Relaxed structures from a DFT study of an O vacancy near the interface of amorphous Al2O3 on amorphous InGaZn4O7

They can include metastable forms and reference structures, such as a clean host or a free molecule. Learned potentials proposed many of the starting structures, and made any amorphous part.

A periodic cell (Al104Ga22In22O309Zn88), relaxed in HSE06:
545
Lattice="11 11 0 -11 11 0 0 0 25.5228" pbc="T T T"
Zn 3.605 4.372 0.044
Al 3.619 12.354 0.019
Zn 3.561 15.418 0.032
Zn 0.538 1.312 0.12
Al -7.385 12.35 0.083
O -2.424 7.771 0.162
Zn 0.564 12.35 0.163
O -5.447 14.883 0.153
O 5.518 14.902 0.166
O -2.432 18.763 0.154
Al -0.305 4.598 0.277
Zn 2.27 6.949 0.315
Al -0.294 15.603 0.326
Zn -0.467 7.913 0.424
Zn 5.101 8.605 0.358
Zn -5.909 8.662 0.361
Zn 2.227 18.038 0.415
Zn -0.476 18.929 0.405
Ga -4.331 11.511 0.461
Ga 6.624 11.484 0.487
O -3.979 9.741 0.553
O 7.001 9.721 0.557
In -3.407 16.826 0.643
In -3.429 5.845 0.65
O 3.212 8.833 0.748
O -7.793 8.888 0.78
O 3.021 5.614 1.402
O -4.993 7.231 1.407
O 6.033 7.184 1.419
Zn -2.357 13.305 1.386
Zn 8.564 13.289 1.368
O 3.011 16.641 1.422
O -7.057 12.928 1.729
O 3.962 12.863 1.679
O -0.612 1.497 1.768
O -0.546 12.558 1.81
O -3.172 15.018 2.024
O -3.22 3.962 2.068
O -0.108 4.501 2.052
O 0.88 7.59 2.091
In -3.246 8.469 2.097
In 7.765 8.455 2.092
O -4.085 12.359 2.058
O 6.846 12.354 2.088
O -0.093 15.497 2.104
O 0.915 18.664 2.082
In -5.204 14.207 2.268
In 5.713 14.207 2.257
Zn 4.491 6.482 2.389
Zn -6.532 6.556 2.386
O -2.4 6.575 2.521
Zn 1.398 5.691 2.555
Zn 2.394 8.881 2.584
Zn -8.596 9.029 2.635
Zn 1.38 16.733 2.576
O -2.275 17.624 2.555
Zn -0.286 10.897 2.767
Zn 10.792 10.894 2.844
O -1.435 9.333 2.945
O -1.447 20.394 2.929
Zn -0.009 2.819 3.022
O 1.694 10.671 3.024
Ga 3.065 11.965 3.035
O -9.246 10.853 3.099
Zn 0.345 13.808 3.141
Ga -7.85 12.133 3.218
O -6.131 15.822 3.301
O 4.89 15.901 3.312
Zn -0.508 18.696 3.503
Zn -0.46 7.696 3.554
O 3.804 7.893 3.605
O -7.192 7.967 3.619
O -4.001 9.594 3.645
O 6.952 9.571 3.614
In -2.045 15.844 3.642
In -2.135 4.869 3.663
O 4.398 11.016 3.841
Zn 6.297 11.641 3.848
O 2.19 13.448 3.788
O -6.504 11.07 3.871
Zn -4.567 11.662 3.867
O -5.064 13.546 4.315
O 1.969 5.425 4.426
Zn 5.302 8.903 4.444
Zn -5.691 8.982 4.447
O 5.551 13.551 4.351
O 1.986 16.474 4.444
O -0.798 3.422 4.643
In 3.381 3.67 4.57
Ga -2.313 9.977 4.607
Ga 8.629 9.998 4.564
In 3.452 14.864 4.623
O -0.777 14.406 4.665
O -0.694 11.143 4.765
O 10.264 11.161 4.804
O 0.92 19.398 4.839
Zn -5.254 5.736 4.864
O 0.954 8.371 4.883
Zn -5.292 16.649 4.855
O -1.04 6.301 4.994
O -0.983 17.301 5.013
Zn 2.634 7.266 5.067
Zn 1.077 10.33 5.09
Zn 2.609 18.344 5.062
O -3.432 5.025 5.325
Zn -10.039 10.306 5.344
O -3.401 16.071 5.281
O -3.259 11.355 5.437
O 7.655 11.395 5.358
O 6.277 7.336 5.555
O -4.642 7.385 5.571
In 0.392 4.848 5.716
Zn 4.245 11.446 5.729
In 0.406 15.82 5.726
O -2.101 19.598 5.729
O -2.04 8.605 5.802
Zn -6.723 11.477 5.756
Ga -2.876 6.869 5.943
Ga -2.933 17.87 5.905
Zn -1.571 12.483 5.976
Zn 9.377 12.458 6.009
O -6.407 15.522 6.042
O 4.638 15.633 6.093
O -5.928 9.733 6.223
O 5.077 9.722 6.195
O -8.581 11.234 6.242
O 2.394 11.195 6.208
In -4.495 14.214 6.187
In 6.428 14.208 6.196
In -0.222 7.953 6.612
In -0.283 18.887 6.556
O 1.701 3.561 6.709
O 1.806 14.567 6.678
O 3.234 7.703 6.847
O 3.236 18.724 6.848
Zn -4.365 10.776 6.941
Zn 6.609 10.784 6.917
O -5.595 12.449 7.035
O 5.355 12.444 7.014
Zn 1.518 12.643 7.037
Zn 1.505 1.641 7.101
Zn 5.285 8.107 7.232
O -2.77 13.465 7.172
O 8.175 13.45 7.156
Zn -5.671 8.123 7.251
O 0.548 6.158 7.421
O 0.556 17.143 7.427
O 0.706 20.472 7.416
Zn -8.208 9.579 7.455
Zn 2.755 9.569 7.461
O -0.326 1.43 7.633
O 0.763 9.408 7.606
O -0.29 12.442 7.616
O -2.277 17.922 7.713
O -2.285 6.889 7.755
Zn 4.666 5.082 7.913
Zn 4.672 16.103 7.986
O -4.741 15.042 8.174
O 6.242 15.03 8.202
Zn 2.316 17.778 8.234
Zn 2.317 6.785 8.253
Ga 1.947 3.838 8.541
O 5.577 6.728 8.529
O -4.245 9.608 8.472
O 6.763 9.648 8.462
Ga 1.962 14.822 8.532
Zn -1.291 2.851 8.576
O -5.411 6.74 8.55
Zn -6.755 12.192 8.583
Zn 4.234 12.173 8.586
Zn -1.282 13.856 8.566
Zn 0.044 10.82 8.679
Zn 0.034 21.783 8.663
Zn -3.699 5.619 8.846
Zn -3.997 13.372 8.808
Zn 6.997 13.367 8.822
Zn -3.707 16.624 8.842
O -7.165 10.309 8.938
O 3.832 10.291 8.927
O -8.443 13.124 8.907
O 2.556 13.112 8.905
Zn -0.762 5.718 8.964
Zn -0.758 16.718 8.958
O 3.117 5.11 9.101
In 8.322 8.505 9.14
O 3.1 16.116 9.123
In -2.661 8.503 9.164
O -2.219 4.459 9.358
O 0.386 14.996 9.425
O -2.219 15.478 9.356
O 0.383 4.007 9.452
O -1.503 10.127 9.722
O 9.501 10.108 9.717
O 2.337 18.753 9.842
O 2.384 7.709 9.89
O -5.31 12.409 9.939
O 5.682 12.401 9.939
Zn -5.299 10.238 10.104
Zn 5.703 10.237 10.104
O -2.434 13.047 10.093
O 8.56 13.036 10.094
O -0.548 7.119 10.282
O -9.828 10.954 10.259
O 1.174 10.964 10.288
O -0.553 18.123 10.271
O -3.464 7.084 10.434
Zn -5.469 7.271 10.41
Zn 5.509 7.265 10.389
O -3.474 18.089 10.415
In -8.151 9.608 10.702
In 2.847 9.605 10.698
Ga -2.439 11.377 10.841
Ga 8.567 11.365 10.836
In -8.857 12.684 10.986
In 2.15 12.687 10.994
Ga -2.577 3.675 11.124
Ga 1.091 7.257 11.079
Ga -2.577 14.684 11.117
Ga 1.088 18.261 11.063
Zn 3.469 5.102 11.224
O -6.242 8.836 11.249
O 4.764 8.838 11.243
Zn 3.47 16.098 11.242
Zn 0.404 4.397 11.413
Zn -0.219 9.972 11.424
O -3.831 10.396 11.387
O 7.172 10.393 11.388
Ga -5.597 13.473 11.4
Ga 5.403 13.464 11.403
O -4.396 14.893 11.364
O 6.605 14.885 11.371
Zn 0.404 15.398 11.391
Zn -0.216 20.962 11.415
O -7.299 14.178 11.501
O 3.704 14.176 11.504
Zn -2.016 6.951 11.747
Zn -2.022 17.955 11.73
O -7.524 11.312 11.83
O 3.491 11.31 11.825
O -1.405 4.931 11.862
O 4.941 6.139 11.948
O -1.4 15.936 11.854
O -6.057 6.137 11.956
O 1.709 5.764 12.065
O 1.197 8.807 12.054
O 1.708 16.77 12.05
O 1.2 19.804 12.051
O 0.731 2.648 12.167
O -1.217 11.425 12.194
O 9.797 11.422 12.181
O 0.729 13.657 12.162
O -1.591 8.649 12.665
O -1.592 19.648 12.658
Zn -4.531 5.296 12.789
Zn -4.534 16.3 12.784
O -2.535 2.631 12.901
O -2.537 13.643 12.9
Zn -6.265 7.848 12.989
Zn 4.735 7.85 12.98
Zn -3.249 9.587 13.037
Zn 7.748 9.581 13.037
Ga -0.809 1.969 13.133
O -5.373 12.635 13.14
O 5.63 12.631 13.143
Ga -0.81 12.978 13.134
Al -6.885 11.537 13.428
Al 4.117 11.535 13.427
O -3.003 6.237 13.625
O -3.003 17.239 13.619
Zn 0.026 8.579 13.708
Zn 0.025 19.578 13.703
Zn -1.336 5.286 13.815
Zn -1.335 16.288 13.805
O 3.013 7.537 13.89
O 3.01 18.538 13.89
Al 2.015 6.073 14.039
Al 2.011 17.076 14.038
O -4.659 8.331 14.111
O 6.342 8.331 14.11
Ga -3.884 13.422 14.12
Ga 7.116 13.419 14.123
Zn -6.69 14.254 14.087
Zn 4.311 14.254 14.091
Zn 1.566 2.695 14.159
O 2.731 4.432 14.243
O 0.232 6.671 14.248
Zn 1.567 13.7 14.155
O 2.732 15.437 14.237
O 0.229 17.672 14.242
O -6.772 9.991 14.348
O 4.229 9.991 14.348
O -7.814 12.664 14.296
O 3.185 12.665 14.288
O -4.814 15.067 14.345
O 6.187 15.065 14.348
O 0.193 1.253 14.438
O -0.454 3.741 14.404
O 0.197 12.256 14.433
O -0.455 14.743 14.401
O -3.786 10.642 14.619
O 7.216 10.642 14.62
O 1.241 20.633 14.85
O 1.244 9.635 14.851
Al -3.435 7.32 14.981
Al -8.142 8.925 14.954
Al 2.86 8.924 14.953
Al -3.434 18.318 14.978
Al -5.208 9.767 15.26
Al 5.793 9.766 15.259
Al -10.629 11.005 15.572
Al 0.373 11.009 15.569
O -3.198 12.89 15.772
O 7.801 12.889 15.776
O -1.964 18.831 15.849
O -1.968 7.834 15.851
O 4.348 5.689 16.016
O 1.834 6.011 16.002
O -1.281 10.427 15.966
O 9.717 10.425 15.969
Al -2.87 11.184 15.988
Al 8.129 11.182 15.991
O 4.347 16.692 16.015
O 1.828 17.012 15.996
Al -0.234 3.78 16.12
Al 0.203 6.709 16.069
Al -0.234 14.783 16.117
Al -5.103 15.777 16.06
Al 5.896 15.778 16.063
Al 0.197 17.711 16.064
Al 2.968 4.436 16.154
O -4.189 6.377 16.236
O -6.408 14.245 16.166
O 4.59 14.246 16.168
Al 2.965 15.442 16.152
O -4.189 17.377 16.234
O 1.497 3.262 16.27
O 1.498 14.265 16.267
O -0.892 5.426 16.595
O -7.819 8.414 16.597
O 3.183 8.414 16.597
O -5.669 11.165 16.562
O 5.332 11.167 16.563
O -0.894 16.427 16.593
O -4.64 8.902 16.704
O 6.362 8.903 16.703
O -3.601 4.161 16.98
Al -1.268 8.967 16.969
O -3.601 15.161 16.979
Al -1.269 19.965 16.972
O 0.331 8.191 17.072
O -10.091 11.546 17.073
O 0.91 11.55 17.071
Al -6.158 12.784 17.116
Al 4.842 12.785 17.119
O 0.331 19.191 17.074
O -1.148 13.884 17.249
O -1.149 2.883 17.252
Al 3.504 6.492 17.404
Al 3.509 17.496 17.408
Al 1.62 2.005 17.54
Al -2.451 5.371 17.543
Al 1.621 13.009 17.538
Al -3.034 13.541 17.524
Al 7.965 13.542 17.528
Al -2.452 16.372 17.541
O -3.262 11.012 17.73
O 7.737 11.012 17.733
Al -4.582 7.46 17.795
Al 6.417 7.459 17.793
Al 1.922 8.652 17.835
Al 1.921 19.652 17.837
O 3.071 4.727 17.938
O -7.712 12.538 17.945
O 3.288 12.538 17.947
O 3.069 15.734 17.936
Al -4.916 10.247 17.978
Al 6.083 10.247 17.979
O -4.828 13.341 18.206
O 6.17 13.343 18.21
O -5.98 6.566 18.438
O 5.017 6.566 18.437
O -3.221 6.601 18.567
O 2.413 7.193 18.625
O -3.221 17.602 18.566
O 2.42 18.198 18.63
O -1.514 9.436 18.667
O -1.514 20.437 18.669
O -8.78 10.037 18.84
O 2.22 10.036 18.839
O 1.094 2.944 18.933
O 1.094 13.952 18.929
Al -0.803 3.078 19.105
O -1.833 4.579 19.098
O -5.012 8.825 19.08
O 5.986 8.823 19.077
O -2.209 12.904 19.087
O 8.79 12.902 19.09
Al -0.803 14.081 19.102
O -1.831 15.583 19.097
Al -2.058 11.143 19.235
Al 8.94 11.142 19.236
Al -7.669 11.341 19.248
Al 3.331 11.339 19.248
O -5.91 11.135 19.323
O 5.09 11.134 19.325
Al 2.512 4.186 19.491
Al 2.511 15.193 19.488
Al -5.254 14.104 19.715
Al 5.74 14.104 19.721
O -4.55 4.698 20.052
O 1.139 5.292 20.073
Al -2.82 5.633 20.146
Al -5.807 5.939 20.078
Al 5.189 5.934 20.075
O 0.733 8.415 20.147
Al -0.992 8.509 20.058
O -7.049 14.111 20.106
O 3.946 14.118 20.103
O -4.547 15.698 20.052
O 1.143 16.302 20.076
Al -2.816 16.636 20.147
O 0.736 19.417 20.145
Al -0.989 19.514 20.061
Al 2.029 6.957 20.33
O -0.323 11.258 20.253
O 10.675 11.256 20.261
Al 2.036 17.966 20.338
Al 1.18 10.15 20.416
Al -9.816 10.151 20.419
O -1.663 7.002 20.459
O -1.668 18.01 20.46
O 3.572 5.576 20.637
Al -5.95 8.648 20.57
Al 5.045 8.642 20.562
O -3.243 10.812 20.551
O 7.757 10.808 20.553
O 3.575 16.587 20.639
O -8.553 11.428 20.782
O 2.445 11.425 20.783
O -0.469 3.03 20.945
Al -4.893 11.349 20.854
Al 6.106 11.347 20.862
O -0.466 14.034 20.94
O -7.677 8.34 20.977
O 3.318 8.329 20.967
O -5.082 13.074 21.139
O 5.902 13.072 21.145
O -5.139 7.163 21.188
O 5.857 7.157 21.184
Al 0.57 4.361 21.424
Al 0.577 15.362 21.42
O -1.482 9.193 21.634
O -1.469 20.195 21.643
Al -0.251 1.428 21.666
O -5.694 9.992 21.657
O 5.294 9.986 21.651
Al -0.248 12.43 21.657
Al -6.723 13.633 21.841
Al 4.253 13.64 21.843
O 2.186 3.763 22.044
O -2.637 5.561 22.013
O 2.197 14.763 22.035
O -2.615 16.556 22.016
O 1.841 6.638 22.131
O 1.846 17.654 22.141
Al -1.973 7.307 22.178
Al -2.59 10.493 22.217
Al 8.409 10.489 22.219
Al -1.962 18.301 22.185
O -10.044 10.081 22.35
O 0.944 10.088 22.352
Al 3.287 5.333 22.505
O -1.76 12.131 22.504
O 9.235 12.132 22.519
Al 3.289 16.342 22.504
Al -8.641 11.325 22.571
Al 2.348 11.327 22.573
Al -8.011 8.073 22.747
Al 2.986 8.066 22.733
O -7.029 12.15 22.753
O 3.956 12.155 22.765
O -6.279 15.081 22.816
O 4.716 15.086 22.817
O 1.073 1.615 22.932
O 1.069 12.626 22.926
O -0.224 4.833 22.951
O -3.363 7.94 23.005
O 7.638 7.94 22.993
O -4.158 11.334 22.989
O 6.833 11.323 22.971
O -0.2 15.823 22.955
Al -5.02 7.225 23.079
Al 5.981 7.218 23.07
O -6.779 6.829 23.159
O 4.217 6.825 23.156
Al -2.055 4.597 23.326
O -0.561 7.504 23.253
Al -2.026 15.593 23.328
O -0.551 18.5 23.267
Al -0.381 9.315 23.36
Al -5.93 10.581 23.379
Al 5.062 10.562 23.371
O -3.428 14.393 23.381
O 7.551 14.388 23.389
Al -0.379 20.316 23.351
O 3.258 9.848 23.466
O -7.737 9.856 23.475
Al -3.09 12.673 23.52
Al 7.885 12.666 23.521
Al 0.817 6.367 23.63
Al 0.84 17.368 23.658
Al 1.668 3.263 23.769
Al 1.651 14.279 23.761
O -2.029 9.954 23.88
O 8.965 9.95 23.884
Al -4.941 15.223 23.99
Al 6.041 15.226 24
O 2.285 5.089 24.085
O -5.242 8.88 24.079
O 5.757 8.864 24.075
O 2.28 16.095 24.076
O -4.457 5.885 24.208
O 1.941 7.875 24.196
O -4.455 16.886 24.2
O 1.957 18.878 24.226
Al -3.29 8.897 24.543
Al 7.701 8.89 24.536
O -7.974 13.728 24.769
O 3.016 13.751 24.76
Al -8.871 9.587 24.989
Al 2.126 9.572 24.985
O 0.387 3.156 25.068
O -1.931 4.75 25.107
O 0.306 9.54 25.071
O -5.956 11.425 25.089
O 5.039 11.409 25.062
O 0.396 14.177 25.084
O -1.903 15.76 25.104
O 0.304 20.56 25.058
O -2.953 12.483 25.237
O 7.983 12.465 25.242
O 0.351 6.168 25.394
O 0.357 17.175 25.422
O -8.825 11.327 25.491
O 2.179 11.322 25.482
